Relaxed surfaces of Ti7C8Ta3 (Pm)

Miller indices refer to the conventional cell with roughly a = 5.3 Å, b = 3.1 Å, c = 12.3 Å, beta = 90.0°. A slab's termination, or an adsorbate's site, needn't be the most stable one. Unless it was free, the lattice is the bulk crystal's, which may come from another functional.

A (203) slab (40 C, 15 Ta and 35 Ti atoms), relaxed in PBEsol with the first 18 atoms held:
90
Lattice="3.0677 0 0 0 29.2007 0 0 0 24.3954" pbc="T T F"
Ta 1.534 8.551 11.9
Ta 0 23.152 11.907
C 0 10.024 12
Ti 1.534 11.61 12.025
C 1.534 24.632 11.994
Ti 0 26.209 12.022
C 0 13.085 12.118
C 1.534 27.687 12.117
Ti 0 0 12.187
Ti 1.534 14.601 12.187
C 1.534 1.52 12.252
C 0 16.12 12.253
Ti 1.534 17.594 12.345
Ti 0 2.991 12.355
C 1.534 4.585 12.373
C 0 19.177 12.367
Ti 0 6.003 12.495
Ta 1.534 20.639 12.487
C 0 7.178 7.474
Ta 0 20.348 7.543
C 1.534 21.76 7.464
Ta 1.534 5.782 7.55
C 0 10.236 7.643
C 1.534 24.818 7.644
Ti 1.534 8.794 7.693
Ti 0 23.371 7.69
Ti 1.534 11.752 7.844
C 0 13.263 7.785
Ti 0 26.335 7.845
C 1.534 27.839 7.789
C 1.534 1.666 7.899
C 0 16.304 7.864
Ti 0 0.092 7.975
Ti 0 3.025 8.03
Ti 1.534 14.707 7.971
Ta 1.534 17.719 8.063
Ta 0 7.122 9.701
Ta 1.534 21.7 9.685
C 1.534 8.629 9.766
Ti 0 10.171 9.84
C 0 23.206 9.769
Ti 1.534 24.759 9.842
C 1.534 11.668 9.892
C 0 26.257 9.895
C 0 0.076 10.029
Ti 0 13.162 9.994
C 1.534 14.687 10.025
Ti 1.534 27.757 9.994
Ti 1.534 1.552 10.125
C 0 3.125 10.122
C 1.534 17.734 10.14
Ta 1.534 4.59 10.232
Ti 0 16.152 10.152
Ti 0 19.164 10.249
Ta 0 9.99 14.157
C 1.534 11.49 14.242
Ti 0 13.062 14.228
Ta 1.534 24.583 14.156
C 0 26.078 14.249
Ti 1.534 27.652 14.232
C 1.534 14.529 14.349
C 0 29.116 14.349
Ti 1.534 1.44 14.378
Ti 0 16.049 14.38
C 0 2.939 14.474
Ti 1.534 4.433 14.521
C 1.534 17.546 14.479
Ti 0 19.035 14.536
C 0 5.985 14.596
C 1.534 20.599 14.603
Ta 1.534 7.475 14.682
Ti 0 22.042 14.693
Ta 1.534 11.533 16.329
Ti 1.534 14.528 16.409
Ta 0 26.102 16.352
Ti 0 29.108 16.409
Ti 0 2.86 16.525
C 0 12.932 16.533
Ti 1.534 17.476 16.53
C 1.534 27.518 16.534
C 1.534 1.348 16.59
C 0 15.963 16.593
C 1.534 4.369 16.726
Ti 0 5.812 16.676
C 0 18.992 16.727
Ti 1.534 20.434 16.668
Ta 1.534 23.455 16.807
C 1.534 7.431 16.852
Ti 0 8.779 16.862
C 0 22.056 16.873

A (11-3) slab (40 C, 15 Ta and 35 Ti atoms), relaxed in PBEsol with the first 18 atoms held:
90
Lattice="6.1346 0 0 1.5279 14.5968 0 0 0 24.4083" pbc="T T F"
Ti 3.056 12.94 11.902
Ta 6.134 12.914 11.926
C 1.53 14.365 12.035
C 4.589 14.365 12.03
Ti 1.53 1.354 12.056
Ti 4.603 1.362 12.054
C 3.065 2.83 12.152
C 6.134 2.831 12.152
Ti 1.532 4.35 12.219
Ti 4.6 4.349 12.22
C 3.066 5.865 12.289
C 6.133 5.864 12.29
Ti 1.533 7.342 12.385
Ti 4.598 7.341 12.384
C 3.065 8.919 12.414
C 6.133 8.927 12.409
Ta 1.535 10.402 12.506
Ta 4.597 10.398 12.505
C 1.535 11.499 7.542
C 4.588 11.503 7.536
Ta 3.072 10.111 7.58
Ti 6.12 10.143 7.563
Ti 3.063 13.127 7.728
Ti 6.125 13.119 7.734
C 1.526 14.566 7.679
C 4.595 14.567 7.675
C 3.066 2.996 7.815
C 6.133 2.997 7.813
Ti 1.533 1.484 7.879
Ti 4.599 1.482 7.875
C 3.065 6.026 7.878
C 6.133 6.029 7.867
Ti 1.531 4.434 7.997
Ti 4.6 4.434 7.998
Ta 1.535 7.432 8.064
Ta 4.594 7.437 8.069
Ta 1.531 11.475 9.729
Ti 4.591 11.505 9.704
C 3.066 12.954 9.805
C 6.121 12.955 9.8
C 1.532 1.409 9.928
C 4.6 1.407 9.928
Ti 1.529 14.519 9.873
Ti 4.593 14.509 9.877
Ti 3.065 2.906 10.027
Ti 6.134 2.906 10.027
C 1.532 4.428 10.057
C 4.6 4.429 10.057
Ti 3.065 5.895 10.177
Ti 6.132 5.893 10.178
C 1.533 7.47 10.163
C 4.598 7.464 10.163
Ta 3.066 8.968 10.251
Ta 6.133 8.958 10.251
Ti 1.521 14.385 14.155
Ta 4.603 14.36 14.182
C 1.527 1.223 14.278
C 4.602 1.221 14.271
Ti 3.071 2.804 14.268
Ti 6.127 2.796 14.266
C 1.532 4.27 14.378
C 4.599 4.267 14.381
Ti 3.065 5.792 14.412
Ti 6.133 5.792 14.413
C 1.532 7.288 14.515
C 4.599 7.288 14.514
Ti 3.065 8.784 14.569
Ti 6.134 8.787 14.567
C 1.531 10.329 14.646
C 4.601 10.335 14.638
Ta 3.061 11.835 14.712
Ta 6.138 11.839 14.716
Ti 4.602 1.287 16.349
Ta 1.529 1.267 16.37
Ti 4.599 4.249 16.435
Ti 1.532 4.256 16.432
C 3.062 2.661 16.531
C 6.134 2.665 16.521
C 3.066 5.698 16.621
C 6.132 5.698 16.621
Ti 1.532 7.208 16.563
Ti 4.599 7.207 16.564
Ti 1.532 10.167 16.721
Ti 4.601 10.171 16.713
C 3.066 8.723 16.765
C 6.134 8.724 16.767
Ta 1.545 13.185 16.85
C 3.068 11.776 16.938
C 6.134 11.789 16.94
Ta 4.589 13.189 16.865

A (102) slab (24 C, 9 Ta and 21 Ti atoms), relaxed in PBEsol with the first 18 atoms held:
54
Lattice="3.0677 0 0 0 16.2045 0 0 0 25.9899" pbc="T T F"
C 1.534 4.567 11.534
Ti 0 5.988 11.46
Ti 0 2.986 11.735
C 1.534 1.514 11.835
Ti 0 0 11.978
C 1.534 14.695 12.117
Ti 0 13.218 12.226
C 1.534 11.653 12.415
Ta 0 10.174 12.532
C 0 6.301 13.533
Ta 1.534 7.765 13.451
Ti 1.534 4.73 13.729
C 0 3.257 13.841
Ti 1.534 1.744 13.983
C 0 0.232 14.123
Ti 1.534 14.962 14.233
C 0 13.388 14.427
Ta 1.534 11.915 14.53
C 1.534 1.106 7.493
Ti 0 2.406 7.511
C 1.534 14.261 7.805
Ti 0 15.695 7.798
C 1.534 11.231 8.077
Ti 0 12.748 8.072
C 1.534 8.159 8.324
Ti 0 9.79 8.329
Ta 0 6.756 8.579
C 0 2.832 9.501
Ta 1.534 4.312 9.475
Ti 1.534 1.255 9.744
C 0 15.981 9.823
Ti 1.534 14.466 10.008
C 0 12.965 10.11
Ti 1.534 11.47 10.263
C 0 9.916 10.406
Ta 1.534 8.409 10.536
Ti 0 9.473 15.443
C 1.534 8.029 15.556
Ti 0 6.468 15.704
C 1.534 4.981 15.848
Ti 0 3.488 15.954
C 1.534 1.973 16.135
Ti 0 0.506 16.201
C 1.534 15.15 16.428
Ta 0 13.64 16.545
Ta 1.534 11.19 17.354
Ti 1.534 8.154 17.62
C 0 9.797 17.601
Ti 1.534 5.198 17.889
C 0 6.723 17.882
Ti 1.534 2.254 18.166
C 0 3.685 18.162
Ta 1.534 15.454 18.446
C 0 0.636 18.49

A (001) slab (8 C, 3 Ta and 7 Ti atoms), relaxed in PBEsol with the first 6 atoms held:
18
Lattice="3.0677 0 0 0 5.3125 0 0 0 24.7087" pbc="T T F"
C 1.534 0.885 11.107
C 0 3.542 11.108
Ti 0 0 12.345
Ti 1.534 2.656 12.343
C 0 1.771 13.576
C 1.534 4.427 13.575
Ta 1.534 0.882 7.525
Ti 0 3.541 7.547
C 1.534 2.656 8.564
C 0 5.307 8.596
Ti 1.534 4.426 9.941
Ti 0 1.771 9.951
Ti 1.534 0.886 14.747
Ti 0 3.542 14.747
C 0 0 16.078
C 1.534 2.657 16.078
Ta 0 1.772 17.199
Ta 1.534 4.428 17.199
